Relaxed structures: Fm-3m KCl(110) on Cmc21 Mg2PN3(100)

4 cells of KCl(110) on 4 of Mg2PN3(100), with [1-1-2] along [01-1]; the film is strained by +0.2% and −4.2% in the plane and +1.0% along its normal. The learned potential PET-MAD placed the film on the substrate, for up to three pairs of terminations. DFT then relaxed up to 6 Å on each side of the interface, with the rest of the substrate held and the rest of the film rigid, and the same atoms of each slab alone.

The interface (36 Cl, 36 K, 64 Mg, 96 N and 32 P atoms), relaxed in r2SCAN+rVV10:
264
Lattice="4.6866 5.6369 0 -9.3732 11.2738 0 0 0 51.2" pbc="T T F"
Mg 0.037 3.744 6.678
Mg -2.306 7.534 6.677
Mg 2.381 7.534 6.677
Mg -4.649 9.381 6.678
Mg 0.037 9.381 6.678
Mg -6.992 13.171 6.677
Mg -2.306 13.171 6.677
Mg -4.649 15.018 6.678
N -0.215 1.73 6.781
N -2.558 3.909 6.783
N 2.129 3.909 6.783
N -4.902 7.367 6.781
N -0.215 7.367 6.781
N -7.244 9.546 6.783
N -2.558 9.546 6.783
N -4.902 13.004 6.781
P 0.104 0.933 8.148
P -2.24 4.706 8.15
P 2.447 4.706 8.15
P -4.583 6.57 8.148
P 0.104 6.57 8.148
P -6.926 10.343 8.15
P -2.24 10.343 8.15
P -4.583 12.207 8.148
N -0.573 5.025 8.173
N 4.113 5.025 8.173
N -2.916 6.251 8.172
N 1.771 6.251 8.172
N -5.26 10.662 8.173
N -0.573 10.662 8.173
N -7.603 11.888 8.172
N -2.916 11.888 8.172
N -0.231 1.713 9.537
N -2.575 3.925 9.538
N 2.111 3.925 9.538
N -4.918 7.35 9.537
N -0.231 7.35 9.537
N -7.262 9.562 9.538
N -2.575 9.562 9.538
N -4.917 12.987 9.537
Mg -0.009 3.761 9.764
Mg -2.352 7.513 9.766
Mg 2.335 7.513 9.766
Mg -4.696 9.398 9.764
Mg -0.009 9.398 9.764
Mg -7.039 13.15 9.766
Mg -2.352 13.15 9.766
Mg -4.696 15.035 9.764
Mg -0.007 0.936 11.439
Mg -2.35 4.701 11.439
Mg 2.336 4.701 11.439
Mg -4.694 6.573 11.439
Mg -0.007 6.573 11.439
Mg -7.037 10.338 11.439
Mg -2.35 10.338 11.439
Mg -4.694 12.21 11.439
N -0.237 4.527 11.662
N -2.58 6.746 11.662
N 2.107 6.747 11.662
N -4.923 10.164 11.662
N -0.237 10.164 11.662
N -7.266 12.383 11.662
N -2.58 12.383 11.662
N -4.923 15.801 11.662
N -0.58 2.199 13.025
N 1.763 3.438 13.025
P 0.101 3.732 13.025
P -2.243 7.542 13.025
P 2.444 7.542 13.025
N -5.267 7.836 13.025
N -0.58 7.836 13.025
N -2.923 9.075 13.025
N 1.763 9.075 13.025
P -4.586 9.368 13.025
P 0.101 9.368 13.025
P -6.929 13.179 13.025
P -2.243 13.179 13.025
N -5.267 13.472 13.025
N -2.923 14.712 13.025
P -4.586 15.005 13.025
N -0.237 4.527 14.388
N -2.58 6.746 14.388
N 2.107 6.747 14.388
N -4.923 10.164 14.388
N -0.237 10.164 14.388
N -7.266 12.383 14.388
N -2.58 12.383 14.388
N -4.923 15.801 14.388
Mg -0.007 0.936 14.61
Mg -2.35 4.701 14.61
Mg 2.336 4.701 14.61
Mg -4.694 6.573 14.61
Mg -0.007 6.573 14.61
Mg -7.037 10.338 14.61
Mg -2.35 10.338 14.61
Mg -4.694 12.21 14.61
Mg -0.007 3.755 16.289
Mg -2.35 7.519 16.289
Mg 2.336 7.519 16.289
Mg -4.694 9.392 16.289
Mg -0.007 9.392 16.289
Mg -7.037 13.156 16.289
Mg -2.35 13.156 16.289
Mg -4.694 15.029 16.289
N -0.237 1.709 16.511
N -2.58 3.928 16.511
N 2.107 3.928 16.511
N -4.923 7.346 16.511
N -0.237 7.346 16.511
N -7.266 9.565 16.511
N -2.58 9.565 16.511
N -4.923 12.983 16.511
P 0.101 0.913 17.874
P -2.243 4.724 17.874
P 2.444 4.724 17.874
N -0.58 5.017 17.874
N 4.107 5.017 17.874
N -2.923 6.257 17.874
N 1.763 6.257 17.874
P -4.586 6.55 17.874
P 0.101 6.55 17.874
P -6.929 10.361 17.874
P -2.243 10.361 17.874
N -5.267 10.654 17.874
N -0.58 10.654 17.874
N -7.61 11.894 17.874
N -2.923 11.894 17.874
P -4.586 12.187 17.874
N -0.237 1.709 19.237
N -2.58 3.928 19.237
N 2.107 3.928 19.237
N -4.923 7.346 19.237
N -0.237 7.346 19.237
N -7.266 9.565 19.237
N -2.58 9.565 19.237
N -4.923 12.983 19.237
Mg -2.354 7.529 19.439
Mg -4.686 15.014 19.438
Mg -0.027 3.761 19.482
Mg 2.342 7.524 19.467
Mg -4.684 9.392 19.458
Mg -0.022 9.411 19.496
Mg -7.046 13.138 19.502
Mg -2.365 13.148 19.466
Mg 2.379 4.702 21.089
Mg -4.724 6.624 21.111
Mg 0.011 6.571 21.099
Mg -7.021 10.275 21.125
Mg 0 0.903 21.181
Mg -2.389 4.741 21.165
Mg -2.385 10.331 21.189
Mg -4.711 12.211 21.18
N -2.623 6.81 21.318
N -4.909 15.74 21.326
N -0.283 4.549 21.397
N 2.119 6.74 21.378
N -4.884 10.142 21.358
N -0.22 10.23 21.438
N -7.238 12.305 21.448
N -2.57 12.39 21.372
N 1.778 3.426 22.605
N -0.58 7.862 22.634
P 0.123 3.725 22.738
P -2.242 7.543 22.706
N -2.928 14.673 22.75
P -4.593 14.996 22.738
N -0.587 2.197 22.751
P 2.43 7.547 22.76
N -5.246 7.847 22.753
N -2.934 9.081 22.831
N 1.785 9.093 22.753
P -4.608 9.406 22.783
P 0.119 9.377 22.784
P -2.216 13.139 22.772
P -6.938 13.171 22.803
N -5.264 13.45 22.814
Mg -4.549 6.407 24.04
N -2.457 6.625 24.021
Mg -7.119 10.533 24.045
N -4.919 15.893 24.034
Mg 2.362 4.747 24.069
Mg -0.069 6.524 24.069
N 2.04 6.767 24.128
N -5.05 10.248 24.09
N -2.452 12.296 24.125
N -0.066 4.491 24.156
N -0.202 10.056 24.222
N -7.37 12.526 24.222
Mg -0.117 0.998 24.404
Mg -2.175 4.615 24.389
Mg -2.31 10.26 24.409
Mg -4.531 12.245 24.395
K -5.973 8.428 26.426
Cl -2.938 9.313 26.682
Cl -4.298 13.239 26.734
Cl -0.646 0.791 26.9
Cl -1.907 4.835 26.913
K 1.081 5.587 26.945
K -0.035 9.65 26.918
K -7.167 12.813 26.917
K -2.48 7.098 28.912
Cl -6.522 10.478 28.864
K -3.607 11.255 28.943
Cl -0.683 11.997 28.853
K -4.742 15.436 28.921
K -1.265 2.797 29.097
Cl 1.673 3.553 29.101
Cl 0.49 7.643 29.093
Cl -1.869 4.95 31.205
Cl 4.032 6.281 31.211
K -5.946 8.422 31.158
Cl -3.02 9.147 31.19
K -0.102 9.876 31.2
K -7.099 12.607 31.201
Cl -4.186 13.355 31.192
K 1.084 5.605 31.301
K -1.259 2.791 33.432
Cl 1.67 3.495 33.432
K -2.43 7.018 33.432
Cl 0.499 7.723 33.432
Cl -6.531 10.541 33.432
K -3.602 11.246 33.432
Cl -0.673 11.951 33.432
K -4.774 15.474 33.432
Cl -1.844 4.904 35.661
K 1.085 5.609 35.661
Cl 4.014 6.314 35.661
K -5.945 8.428 35.661
Cl -3.016 9.132 35.661
K -0.087 9.837 35.661
K -7.117 12.655 35.661
Cl -4.188 13.36 35.661
K -1.259 2.791 37.89
Cl 1.67 3.495 37.89
K -2.43 7.018 37.89
Cl 0.499 7.723 37.89
Cl -6.531 10.541 37.89
K -3.602 11.246 37.89
Cl -0.673 11.951 37.89
K -4.774 15.474 37.89
Cl -1.844 4.904 40.119
K 1.085 5.609 40.119
Cl 4.014 6.314 40.119
K -5.945 8.428 40.119
Cl -3.016 9.132 40.119
K -0.087 9.837 40.119
K -7.117 12.655 40.119
Cl -4.188 13.36 40.119
K -1.253 2.793 42.375
Cl 1.679 3.497 42.366
K -2.425 7.021 42.375
Cl 0.507 7.725 42.366
Cl -6.523 10.543 42.366
K -3.597 11.249 42.375
Cl -0.665 11.953 42.366
K -4.768 15.476 42.375
Cl -1.841 4.907 44.541
K 1.087 5.606 44.491
Cl 4.017 6.316 44.541
K -5.943 8.424 44.491
Cl -3.013 9.135 44.541
K -0.084 9.834 44.491
K -7.114 12.652 44.491
Cl -4.184 13.362 44.541

The strained slab of Fm-3m KCl(110) alone (36 Cl and 36 K atoms), relaxed in r2SCAN+rVV10:
72
Lattice="4.6866 5.6369 0 -9.3732 11.2738 0 0 0 32" pbc="T T F"
Cl -1.833 4.898 7.127
Cl 4.026 6.306 7.122
Cl -3.002 9.119 7.122
Cl -4.173 13.348 7.124
K 1.098 5.593 7.19
K -5.932 8.409 7.194
K -0.074 9.819 7.192
K -7.105 12.636 7.19
K -1.248 2.778 9.283
Cl 1.685 3.483 9.316
K -2.418 7.011 9.285
Cl 0.51 7.711 9.32
Cl -6.516 10.529 9.32
K -3.587 11.232 9.286
Cl -0.66 11.937 9.323
K -4.76 15.463 9.286
Cl -1.833 4.893 11.543
Cl 4.024 6.304 11.547
Cl -3.006 9.122 11.546
Cl -4.177 13.35 11.544
K 1.096 5.594 11.559
K -5.933 8.414 11.562
K -0.076 9.821 11.562
K -7.106 12.644 11.561
K -1.25 2.779 13.769
Cl 1.679 3.483 13.769
K -2.422 7.006 13.769
Cl 0.507 7.711 13.769
Cl -6.523 10.529 13.769
K -3.594 11.234 13.769
Cl -0.665 11.938 13.769
K -4.765 15.462 13.769
Cl -1.836 4.892 15.998
K 1.093 5.597 15.998
Cl 4.022 6.302 15.998
K -5.937 8.415 15.998
Cl -3.008 9.12 15.998
K -0.079 9.825 15.998
K -7.109 12.643 15.998
Cl -4.179 13.348 15.998
K -1.25 2.779 18.227
Cl 1.679 3.483 18.227
K -2.422 7.006 18.227
Cl 0.507 7.711 18.227
Cl -6.523 10.529 18.227
K -3.594 11.234 18.227
Cl -0.665 11.938 18.227
K -4.765 15.462 18.227
Cl -1.836 4.892 20.456
K 1.093 5.597 20.456
Cl 4.022 6.302 20.456
K -5.937 8.415 20.456
Cl -3.008 9.12 20.456
K -0.079 9.825 20.456
K -7.109 12.643 20.456
Cl -4.179 13.348 20.456
K -1.245 2.781 22.712
Cl 1.687 3.485 22.703
K -2.417 7.009 22.712
Cl 0.515 7.713 22.703
Cl -6.514 10.531 22.703
K -3.588 11.236 22.712
Cl -0.656 11.941 22.703
K -4.76 15.464 22.712
K 1.096 5.594 24.828
K -5.934 8.412 24.828
K -0.076 9.821 24.828
K -7.106 12.64 24.828
Cl -1.833 4.895 24.878
Cl 4.026 6.304 24.878
Cl -3.004 9.123 24.878
Cl -4.176 13.35 24.878
